Relaxed structures: Pnma Ir2Si(010) on P63/mmc Ru(10-11)

2 cells of Ir2Si(010) on 6 of Ru(10-11), with [100] along [2-1-1-3]; the film is strained by +2.9% and −4.9% in the plane and +1.2% along its normal. The learned potential PET-MAD placed the film on the substrate, for up to three pairs of terminations. DFT then relaxed up to 6 Å on each side of the interface, with the rest of the substrate held and the rest of the film rigid, and the same atoms of each slab alone.

The interface (48 Ir, 72 Ru and 24 Si atoms), relaxed in r2SCAN+rVV10:
144
Lattice="1.3496 4.8653 0 -14.8454 4.8653 0 0 0 35.84" pbc="T T F"
Ru -13.497 4.692 6.669
Ru -10.798 4.692 6.669
Ru -8.099 4.692 6.669
Ru -5.4 4.692 6.669
Ru -2.7 4.692 6.669
Ru -0.001 4.692 6.669
Ru -6.748 2.472 6.954
Ru -4.049 2.472 6.954
Ru -1.35 2.472 6.954
Ru -13.496 7.337 6.954
Ru -10.797 7.337 6.954
Ru -8.098 7.337 6.954
Ru -2.701 0.918 8.626
Ru -0.002 0.918 8.626
Ru -12.148 5.783 8.626
Ru -9.449 5.783 8.626
Ru -6.75 5.783 8.626
Ru -4.051 5.783 8.626
Ru -10.797 3.544 8.93
Ru -8.098 3.544 8.93
Ru -5.399 3.544 8.93
Ru -2.7 3.544 8.93
Ru 0 3.544 8.93
Ru -12.147 8.409 8.93
Ru -4.049 2.057 10.679
Ru -1.35 2.057 10.679
Ru -13.496 6.922 10.679
Ru -10.797 6.922 10.679
Ru -8.098 6.922 10.679
Ru -5.399 6.922 10.679
Ru -12.147 4.677 11.016
Ru -9.448 4.677 11.016
Ru -6.748 4.677 11.016
Ru -4.049 4.677 11.016
Ru -1.35 4.677 11.016
Ru -13.496 9.542 11.016
Ru -8.088 3.182 12.717
Ru -5.398 3.19 12.731
Ru -2.694 3.206 12.73
Ru -0.002 3.186 12.702
Ru -12.144 8.044 12.694
Ru -9.441 8.038 12.71
Ru -1.359 0.939 13.047
Ru -13.505 5.802 13.025
Ru -10.792 5.786 13.036
Ru -8.082 5.791 13.053
Ru -5.398 5.805 13.068
Ru -2.699 5.823 13.061
Ru -12.15 4.306 14.747
Ru -13.501 9.206 14.734
Ru -9.451 4.317 14.764
Ru -6.756 4.337 14.829
Ru -4.029 4.342 14.787
Ru -1.333 4.345 14.783
Ru -5.381 2.087 15.121
Ru -2.679 2.087 15.135
Ru 0.021 2.072 15.101
Ru -12.15 6.901 15.067
Ru -9.417 6.907 15.111
Ru -6.758 6.94 15.127
Ru -10.823 5.407 16.709
Ru -1.297 0.595 16.824
Ru -13.478 5.377 16.817
Ru -5.41 5.433 16.83
Ru -2.651 5.465 16.846
Ru -8.133 5.418 16.9
Ru -13.496 8.035 16.98
Ru -10.807 7.965 17.002
Ru -9.473 3.188 17.139
Ru -4.069 3.212 17.122
Ru -6.698 3.131 17.153
Ru -1.245 3.239 17.153
Si -0.22 1.644 18.918
Ir -3.943 6.482 18.974
Ir -12.666 6.646 19.038
Ir -6.813 6.607 19.038
Si -9.424 7.273 19.027
Ir -2.688 2.294 19.123
Si -7.811 4.124 19.086
Si -1.94 4.688 19.058
Ir -10.078 5.008 19.147
Ir -5.372 4.247 19.167
Ir 0.544 4.185 19.184
Ir -11.361 8.919 19.236
Ir -3.374 4.473 21.047
Si -4.213 2.266 21.081
Ir -0.795 2.85 21.089
Ir -6.678 2.925 21.143
Si -11.547 4.746 21.148
Ir -14.106 5.407 21.125
Ir -8.19 5.364 21.111
Ir -10.791 6.97 21.135
Si -13.142 7.917 21.101
Ir -8.227 7.984 21.087
Si -5.728 5.498 21.169
Ir -0.854 5.508 21.161
Si -0.365 1.622 23.131
Ir -2.713 2.558 23.137
Si -7.762 4.064 23.124
Ir -5.303 4.16 23.127
Ir 0.567 4.155 23.127
Si -1.911 4.763 23.135
Ir -10.101 4.998 23.132
Ir -3.905 6.363 23.09
Ir -12.738 6.626 23.12
Ir -6.859 6.602 23.149
Si -9.314 7.24 23.116
Ir -11.325 8.839 23.116
Si -4.178 2.275 25.133
Ir -6.667 2.912 25.125
Ir -3.393 4.53 25.116
Si -11.601 4.708 25.133
Ir -14.089 5.345 25.125
Si -5.775 5.447 25.131
Ir -0.826 5.543 25.149
Ir -10.816 6.963 25.116
Si -13.198 7.88 25.131
Ir -8.248 7.976 25.149
Ir -0.783 2.899 25.163
Ir -8.205 5.331 25.163
Ir -2.745 2.569 27.093
Ir 0.628 4.127 27.136
Ir -5.283 4.159 27.118
Ir -10.168 5.002 27.093
Ir -3.941 6.395 27.145
Ir -12.706 6.591 27.118
Ir -6.795 6.559 27.136
Ir -11.363 8.828 27.145
Si -0.327 1.616 27.186
Si -7.75 4.048 27.186
Si -1.969 4.81 27.161
Si -9.392 7.243 27.161
Ir -0.771 2.87 29.14
Ir -6.622 2.953 29.108
Ir -3.425 4.478 29.104
Ir -8.194 5.303 29.14
Ir -14.045 5.386 29.108
Ir -0.818 5.51 29.071
Ir -10.847 6.91 29.104
Ir -8.24 7.943 29.071
Si -4.077 2.156 29.2
Si -11.5 4.589 29.2
Si -5.779 5.451 29.189
Si -13.202 7.884 29.189

The strained slab of Pnma Ir2Si(010) alone (48 Ir and 24 Si atoms), relaxed in r2SCAN+rVV10:
72
Lattice="1.3496 4.8653 0 -14.8454 4.8653 0 0 0 24" pbc="T T F"
Si -0.299 1.625 6.933
Si -7.722 4.057 6.933
Si -2.035 4.961 6.903
Si -9.458 7.393 6.903
Ir -2.617 2.636 7.04
Ir 0.501 4.141 7.028
Ir -5.339 4.206 6.992
Ir -10.04 5.068 7.04
Ir -12.762 6.638 6.992
Ir -6.922 6.573 7.028
Ir -3.921 6.433 7.053
Ir -11.344 8.866 7.053
Si -5.734 5.46 8.947
Si -13.156 7.893 8.947
Si -4.134 2.27 8.96
Ir -6.71 2.928 9.01
Ir -0.794 2.92 9.021
Ir -3.354 4.494 9.04
Si -11.557 4.703 8.96
Ir -14.133 5.36 9.01
Ir -8.217 5.353 9.021
Ir -0.811 5.553 8.957
Ir -10.777 6.927 9.04
Ir -8.233 7.986 8.957
Si -0.338 1.614 11.002
Ir -2.684 2.549 11.012
Si -7.761 4.046 11.002
Ir -5.314 4.171 10.966
Ir 0.573 4.158 11.025
Si -1.878 4.784 10.98
Ir -10.107 4.982 11.012
Ir -3.889 6.381 10.969
Ir -12.737 6.604 10.966
Ir -6.85 6.59 11.025
Si -9.3 7.217 10.98
Ir -11.312 8.813 10.969
Si -4.171 2.262 13
Ir -6.659 2.899 12.992
Ir -0.775 2.886 13.03
Ir -3.386 4.518 12.983
Si -11.594 4.695 13
Ir -14.082 5.332 12.992
Ir -8.198 5.318 13.03
Si -5.768 5.434 12.998
Ir -0.818 5.53 13.016
Ir -10.809 6.95 12.983
Si -13.191 7.867 12.998
Ir -8.241 7.963 13.016
Ir -2.738 2.556 14.96
Ir -5.276 4.146 14.985
Ir 0.635 4.114 15.003
Si -1.962 4.797 15.028
Ir -10.161 4.989 14.96
Ir -3.933 6.383 15.012
Ir -6.787 6.547 15.003
Ir -12.699 6.578 14.985
Si -9.384 7.23 15.028
Ir -11.356 8.815 15.012
Si -0.32 1.603 15.053
Si -7.743 4.035 15.053
Ir -0.811 5.497 16.939
Ir -8.233 7.93 16.939
Ir -6.615 2.94 16.975
Ir -0.764 2.857 17.008
Ir -3.417 4.465 16.971
Ir -8.187 5.29 17.008
Ir -14.037 5.373 16.975
Ir -10.84 6.897 16.971
Si -4.07 2.143 17.067
Si -11.492 4.576 17.067
Si -5.772 5.439 17.056
Si -13.195 7.871 17.056
